Relaxed structures: amorphous Si78Y22 oxynitride with 7% N

A learned potential made each cell by melting and quenching, and set its density. DFT then relaxed only the atoms.

A cell of the glass (N4O47Si22Y6), relaxed in r2SCAN:
79
Lattice="10.3779 0 0 0 10.3779 0 0 0 10.3779" pbc="T T T"
N 8.959 6.854 0.002
O 2.873 8.497 0.034
N 5.299 1.92 0.09
O 6.239 7.083 0.639
O 8.057 9.059 0.591
O 0.36 8.922 0.677
Y 8.048 1.019 1.018
O 5.04 4.49 1.067
Si 9.375 8.122 1.058
Si 3.99 9.148 1.075
O 3.662 0.284 1.655
Si 4.793 1.453 1.729
O 2.647 4.875 2.071
O 8.601 2.696 2.347
N 4.116 8.074 2.348
Si 4.097 4.211 2.384
O 6.194 1.091 2.451
O 4.054 2.625 2.584
O 9.368 7.881 2.638
O 10.322 4.837 2.749
Y 6.196 6.749 2.778
O 7.68 5.173 2.963
Si 8.863 4.127 3.102
Si 1.451 5.293 3.156
O 8.65 10.314 3.261
O 1.716 6.909 3.358
Si 3.018 7.936 3.62
O 4.832 4.933 3.677
Si 8.699 8.786 3.845
O 7.239 8.123 4.116
Y 7.515 1.54 4.18
O 2.398 9.374 4.294
O 1.78 4.37 4.43
O 8.771 3.432 4.712
O 3.844 7.275 4.845
O 9.481 8.568 5.264
Si 5.123 4.807 5.363
O 6.354 3.727 5.491
O 4.354 0.433 5.666
Si 2.938 10.027 5.708
O 7.033 0.332 5.828
O 5.627 6.234 5.947
Si 7.925 4.088 6.005
O 3.752 4.327 6.036
Si 2.143 4.662 5.983
O 8.282 5.596 6.057
O 1.707 6.152 6.318
Si 4.346 7.494 6.431
Y 7.637 7.535 6.486
O 5.556 8.665 6.499
Si 5.676 10.299 6.525
O 1.834 0.531 6.555
Y 0.784 7.966 6.553
O 3.049 8.721 6.67
O 1.348 3.649 6.946
O 8.097 3.245 7.384
O 3.995 6.802 7.826
O 9.632 7.069 7.768
O 5.675 0.532 8.035
Si 1.808 0.66 8.207
Si 1.041 3.59 8.555
O 7.108 7.92 8.559
O 1.141 9.543 8.623
O 0.964 1.926 8.718
O 3.259 0.695 8.919
O 4.911 4.246 8.871
Si 8.505 3.37 8.99
N 9.914 4.443 8.993
Si 9.937 6.21 9.118
Si 4.818 0.615 9.388
O 2.171 4.271 9.419
O 1.113 6.923 9.443
O 8.739 1.912 9.628
Y 3.618 5.791 9.566
O 7.257 3.934 9.924
Si 1.37 8.49 9.875
Si 5.665 3.62 10.091
Si 7.39 7.665 10.074
O 5.107 9.647 10.312

A cell of the glass (N4O47Si22Y6), relaxed in r2SCAN:
79
Lattice="10.3779 0 0 0 10.3779 0 0 0 10.3779" pbc="T T T"
Si 1.969 0.884 0.079
Y 10.271 8.907 0.308
Si 2.851 8.125 0.401
Y 5.299 2.844 0.546
O 0.401 0.974 0.561
O 8.391 5.795 0.793
O 4.346 8.345 0.948
Si 5.932 8.508 0.987
O 3.051 1.492 1.215
O 8.238 1.268 1.375
N 1.793 7.581 1.557
O 6.199 9.973 1.676
O 5.168 4.493 1.796
O 9.044 8.148 1.793
O 6.593 7.348 1.884
Si 8.149 6.849 1.996
Si 7.193 0.625 2.403
O 9.591 3.727 2.594
Si 2.619 1.5 2.845
Y 10.08 1.702 2.795
O 6.204 1.836 2.969
Si 2.04 6.796 2.997
O 1.539 0.306 3.073
O 1.915 2.87 3.238
Si 4.796 5.014 3.245
O 3.276 5.643 3.187
O 0.796 5.818 3.442
N 8.412 6.02 3.515
O 8.176 0.092 3.581
Si 9.789 4.964 3.583
O 3.868 1.16 3.816
O 5.753 6.059 3.998
Si 5.189 1.99 4.291
O 4.693 3.609 4.257
O 2.29 7.802 4.318
Si 7.176 6.559 4.598
O 7.36 8.192 4.7
O 9.97 9.014 4.874
Si 8.434 9.412 4.864
O 10.203 4.24 5.05
Y 2.447 4.26 5.146
Y 1.482 9.86 5.129
O 0.225 1.58 5.154
O 8.202 2.554 5.547
N 5.749 1.197 5.701
Si 9.793 2.818 5.787
Si 3.167 7.576 5.802
N 4.013 9.018 5.85
O 3.478 6.012 5.872
O 7.174 5.949 6.093
O 8.125 10.356 6.148
Si 7.341 1.404 6.4
Si 4.857 10.219 6.646
O 2.79 3.001 6.8
O 1.89 7.772 6.915
O 10.241 3.181 7.33
O 9.397 5.741 7.294
O 3.74 0.68 7.488
Si 7.897 6.312 7.483
O 7.865 7.893 7.719
O 6.055 9.815 7.724
O 7.51 1.851 7.922
Si 3.296 2.144 8.058
Si 10.303 4.662 8.063
O 1.365 5.387 8.177
Si 1.593 7.048 8.364
Si 7.255 9.116 8.593
O 7.299 5.521 8.769
O 2.032 1.695 9.073
O 4.373 2.772 9.074
O 0.296 7.67 9.056
O 8.492 9.968 9.254
O 2.874 7.291 9.367
O 9.554 4.224 9.467
Y 8.792 1.774 9.593
O 6.508 8.452 9.877
Si 8.068 4.783 9.991
O 2.23 9.651 10.319
O 7.321 3.409 10.353

A cell of the glass (N3O50Si22Y7), relaxed in r2SCAN:
82
Lattice="10.5139 0 0 0 10.5139 0 0 0 10.5139" pbc="T T T"
N 4.234 6.892 0.131
O 2.035 0.218 0.254
O 8.463 9.382 0.307
Si 5.069 5.388 0.37
O 6.251 0.318 0.582
O 3.849 2.128 0.579
O 6.64 5.599 0.689
O 6.435 2.787 1.017
O 6.2 8.326 1.054
Si 7.136 9.605 1.197
O 1.746 7.073 1.373
O 4.475 4.469 1.547
O 9.529 5.525 1.497
Si 4.859 2.874 1.622
O 0.924 3.537 1.988
Y 2.12 1.789 2.082
Si 0.037 4.757 2.566
O 7.529 9.908 2.731
Y 7.551 5.595 3.012
Si 1.787 7.266 2.961
N 4.424 2.254 3.115
O 1.024 8.642 3.337
O 5.813 6.71 3.538
O 3.294 7.553 3.457
O 0.885 0.797 3.596
O 9.402 4.145 3.594
N 1.086 5.818 3.573
O 5.141 9.351 3.815
O 6.802 3.513 3.94
O 8.63 7.313 3.867
Si 6.579 10.018 4.046
Si 4.763 7.759 4.059
Si 5.545 2.474 4.341
Si 0.81 9.891 4.34
O 6.617 1.077 4.41
Y 8.611 2.399 4.442
O 9.778 9.688 4.866
Si 8.777 8.386 5.014
Si 1.616 5.455 5.161
O 3.242 5.54 5.288
O 7.301 9.195 5.278
O 1.288 3.911 5.581
O 1.904 9.79 5.583
O 4.724 7.656 5.749
O 5.143 2.627 5.872
Si 4.359 6.133 6.304
O 0.96 6.487 6.263
O 2.165 1.667 6.512
O 8.285 2.764 6.545
O 9.083 7.722 6.456
O 9.362 5.089 6.564
O 5.695 5.334 6.563
Si 2.69 0.133 6.717
Si 1.585 3.092 6.945
Si 10.019 6.518 7.026
O 4.271 10.458 6.973
Y 6.106 9.001 7.434
Y 6.213 3.482 7.475
Si 9.206 3.753 7.473
O 3.58 6.308 7.73
O 0.158 3.065 7.753
O 2.726 3.757 7.917
O 7.799 10.009 8.272
O 2.157 10.4 8.269
O 9.987 6.606 8.614
O 8.258 4.141 8.739
Si 3.267 5.064 8.714
O 5.913 1.887 9.063
O 6.58 7.389 9.064
O 10.337 10.102 9.285
O 4.706 4.599 9.415
O 4.873 9.22 9.357
Y 4.022 0.679 9.475
Si 8.756 10.335 9.499
Si 1.377 9.828 9.6
O 1.893 8.289 9.68
O 2.165 5.588 9.77
Y 8.517 5.978 10.019
O 8.388 1.36 10.059
Si 5.484 7.939 10.141
Si 6.824 1.694 10.387
Si 2.509 7.023 10.488

A cell of the glass (N4O49Si23Y6), relaxed in r2SCAN:
82
Lattice="10.5053 0 0 0 10.5053 0 0 0 10.5053" pbc="T T T"
Si 10.442 2.627 -0.001
O 5.232 0.803 0.473
O 2.134 6.701 0.527
N 9.777 9.805 0.503
N 6.181 3.506 0.773
O 4.747 6.616 0.812
O 3.567 8.922 0.815
Si 5.006 2.345 0.862
Si 9.254 5.323 0.881
O 6.615 9.217 1.089
O 7.712 5.514 1.349
O 10.267 2.252 1.55
Si 6.702 4.383 2.094
O 0.856 8.549 2.05
Si 9.912 9.384 2.144
O 10.112 5.615 2.194
O 4.302 2.268 2.335
O 2.333 4.111 2.426
Si 4.951 6.667 2.452
O 1.949 1.361 2.631
Si 7.082 8.844 2.605
Y 1.695 6.151 2.661
O 5.397 5.15 2.793
N 8.683 8.421 2.788
Y 2.879 9.538 2.779
Si 0.322 1.601 2.891
Si 2.9 2.738 2.975
O 6.237 7.503 3.001
O 10.091 0.203 3.115
O 3.599 7.257 3.126
N 7.632 3.93 3.443
O 6.584 9.967 3.695
Y 8.801 6.42 3.911
O 0.241 2.63 4.151
O 4.118 0.021 4.493
O 2.861 2.756 4.612
O 0.506 6.948 4.584
O 1.612 9.441 4.593
O 6.184 1.797 4.654
Si 7.101 3.084 4.705
Si 5.685 0.244 4.776
Si 1.376 2.712 5.352
Si 0.81 8.315 5.425
O 7.886 6.03 5.806
O 9.796 8.821 5.926
O 1.229 4.133 6.147
O 7.427 3.468 6.205
O 1.28 1.433 6.26
O 5.865 10.389 6.38
Y 2.786 10.488 6.421
O 1.845 8.345 6.743
Si 7.512 4.966 6.94
O 2.844 6.126 6.979
O 4.416 8.43 7.061
O 7.36 8.507 7.267
Si 8.992 8.65 7.323
Si 1.954 4.861 7.397
Si 5.858 9.152 7.462
Si 3.124 7.568 7.753
O 6.214 5.127 7.857
O 8.769 4.836 7.997
O 9.717 7.337 7.961
O 2.96 3.848 8.187
O 3.081 1.133 8.324
O 9.42 9.804 8.374
O 0.817 5.367 8.452
Si 9.801 5.862 8.607
O 5.644 9.468 9.039
Si 2.799 2.467 9.108
O 4.079 6.815 9.056
O 2.434 8.357 9.067
O 9.733 1.615 9.495
Y 5.093 4.898 9.598
Si 9.104 0.15 9.754
O 7.527 0.453 9.839
O 1.465 2.685 10.008
O 3.989 2.899 10.177
O 9.586 6.418 10.181
Y 0.627 8.191 10.248
Si 6.22 10.201 10.379
O 9.65 4.039 10.491
Si 3.474 7.529 10.488

A cell of the glass (N4O47Si22Y6), relaxed in r2SCAN:
79
Lattice="10.3779 0 0 0 10.3779 0 0 0 10.3779" pbc="T T T"
Y 4.143 9.606 0.155
O 1.297 1.126 0.336
O 7.518 2.407 0.534
O 3.07 7.448 0.481
Si 1.95 2.517 0.911
O 0.573 8.499 1.001
O 5.306 0.549 1.267
O 7.103 8.686 1.542
O 9.91 5.341 1.614
O 3.348 2.291 1.703
Si 1.956 8.024 1.669
O 6.942 4.88 1.808
Si 7.337 3.3 1.869
O 0.809 2.986 1.979
Y 8.306 6.613 2.007
N 2.639 9.544 2.195
Y 0.157 10.289 2.178
Si 4.71 1.594 2.297
O 5.855 2.783 2.545
Si 10.139 4.101 2.598
O 8.281 0.565 2.749
Si 7.772 9.444 2.89
N 8.646 3.331 3
N 1.901 6.923 2.973
O 9.114 8.538 2.995
O 4.44 5.701 3.435
Si 3.373 9.712 3.727
N 4.351 0.81 3.827
Si 3.389 6.789 3.898
O 0.49 4.686 3.964
O 4.099 8.254 4.012
Y 6.016 4.608 4.105
O 6.708 9.171 4.092
O 7.174 6.529 4.201
Si 1.103 6.15 4.317
O 0.031 0.559 4.439
Y 8.637 1.971 4.766
O 6.494 2.208 5.021
O 2.299 9.766 4.959
Si 6.889 7.876 5.072
Si 5 1.623 5.2
O 2.512 6.18 5.186
O 10.334 6.913 5.177
O 4.169 3.088 5.42
Si 0.975 0.007 5.631
O 8.194 8.305 5.942
O 5.642 7.699 6.126
Si 9.684 7.84 6.323
O 8.821 3.334 6.493
O 5.085 5.21 6.504
O 0.224 9.177 6.543
O 4.874 0.779 6.59
O 1.294 1.088 6.765
Si 4.157 3.897 6.844
Si 5.375 6.634 7.318
O 2.74 4.243 7.47
O 9.465 7.03 7.726
O 4.904 3.005 7.961
Si 9.197 3.518 8.024
O 6.792 6.47 8.04
Si 4.944 1.388 8.108
O 0.394 3.755 8.292
O 4.161 6.839 8.368
Si 8.276 6.397 8.638
Y 1.488 0.253 8.667
O 6.367 1.129 8.82
O 8.871 2.076 8.789
Si 1.772 4.394 8.759
O 8.536 4.811 8.843
O 2.381 8.702 8.818
O 3.701 0.782 8.954
O 1.746 5.989 9.075
Si 2.796 7.205 9.219
O 5.904 8.806 9.595
Si 7.705 1.382 9.678
O 8.172 7.385 10.006
O 2.244 3.577 10.084
O 8.208 10.216 10.069
Si 7.312 8.829 10.292

A cell of the glass (N3O50Si22Y7), relaxed in r2SCAN:
82
Lattice="10.5139 0 0 0 10.5139 0 0 0 10.5139" pbc="T T T"
O 0.416 2.448 0.365
Si 9.266 5.907 0.684
Si 3.125 0.676 0.756
O 6.13 4.508 0.834
O 6.32 0.981 0.93
O 3.411 2.232 0.919
O 5.384 6.99 0.879
O 9.454 4.361 1.187
O 2.213 5.482 1.359
O 0.025 6.677 1.419
O 9.953 9.322 1.363
O 8.673 1.845 1.459
Si 9.903 2.862 1.528
O 7.945 6.414 1.47
Si 6.411 5.976 1.555
Y 4.03 4.084 1.694
Si 7.441 1.031 2.101
O 3.259 10.496 2.229
Si 1.308 6.487 2.408
O 7.812 10.074 2.602
Si 9.331 9.467 2.824
N 1.997 7.877 2.895
O 0.004 2.752 3.106
O 5.986 5.743 3.111
O 6.977 1.877 3.406
O 10.144 0.172 3.63
O 3.304 4.32 3.647
Si 3.338 0.368 3.81
O 0.969 5.515 3.753
O 9.24 8.266 3.891
O 1.988 1.227 4.134
Si 0.4 1.465 4.093
O 4.567 1.374 4.164
Si 2.487 8.056 4.443
O 8.139 4.827 4.509
Si 6.567 5.117 4.499
Si 5.927 2.153 4.59
Si 2.427 5.188 4.616
O 5.716 3.742 4.673
N 3.537 9.451 4.796
O 3.082 6.625 5.067
Y 10.039 4.423 5.274
O 1.26 8.338 5.612
O 10.446 1.981 5.657
O 6.141 6.125 5.701
O 1.791 4.42 5.893
Y 9.455 8.205 5.982
O 6.419 1.728 6.093
Si 4.272 9.478 6.366
O 5.618 8.581 6.525
O 9.299 10.264 6.52
O 1.421 0.151 6.811
O 9.777 5.925 6.842
Si 10.421 0.782 6.928
O 4.452 0.443 7.002
Si 6.218 7.119 6.959
Si 1.612 9.069 7.064
Si 5.408 1.701 7.383
O 7.795 7.321 7.398
O 3.187 8.772 7.42
O 4.746 3.174 7.608
Y 2.65 4.064 7.902
Si 8.761 6.05 8.149
O 0.495 8.543 8.054
O 7.781 4.772 8.243
O 5.405 6.537 8.237
O 10.316 1.258 8.51
O 2.113 2.305 8.766
O 6.072 1.458 8.87
Y 5.9 4.458 9.124
O 1.381 5.229 9.185
Si 0.989 1.6 9.623
O 6.375 9.395 9.593
N 9.34 6.542 9.65
Y 4.659 8.071 9.767
O 3.788 4.992 9.904
Si 5.868 0.304 10.041
Si 2.401 5.827 10.236
O 2.487 7.45 10.162
Y 0.333 8.335 10.254
O 4.243 10.463 10.291
O 1.709 0.307 10.433
